Relaxed surfaces of O3Mg2Li2 (R-3m)

Miller indices refer to the conventional cell with roughly a = 3.0 Å, c = 22.7 Å. A slab's termination, or an adsorbate's site, needn't be the most stable one. Unless it was free, the lattice is the bulk crystal's, which may come from another functional.

A (0001) slab (4 Li, 4 Mg and 6 O atoms), relaxed in r2SCAN:
14
Lattice="3.0399 0 0 -1.52 2.6327 0 0 0 28.1066" pbc="T T F"
Li 0 0 7.164
O 1.52 0.878 7.849
Mg 0 1.755 9.058
O 0 0 10.264
Mg 1.52 0.878 11.47
O 0 1.755 12.68
Li 0 0 13.375
Li 0 1.755 14.732
O 0 0 15.427
Mg 1.52 0.878 16.637
O 0 1.755 17.842
Mg 0 0 19.049
O 1.52 0.878 20.258
Li 0 1.755 20.943
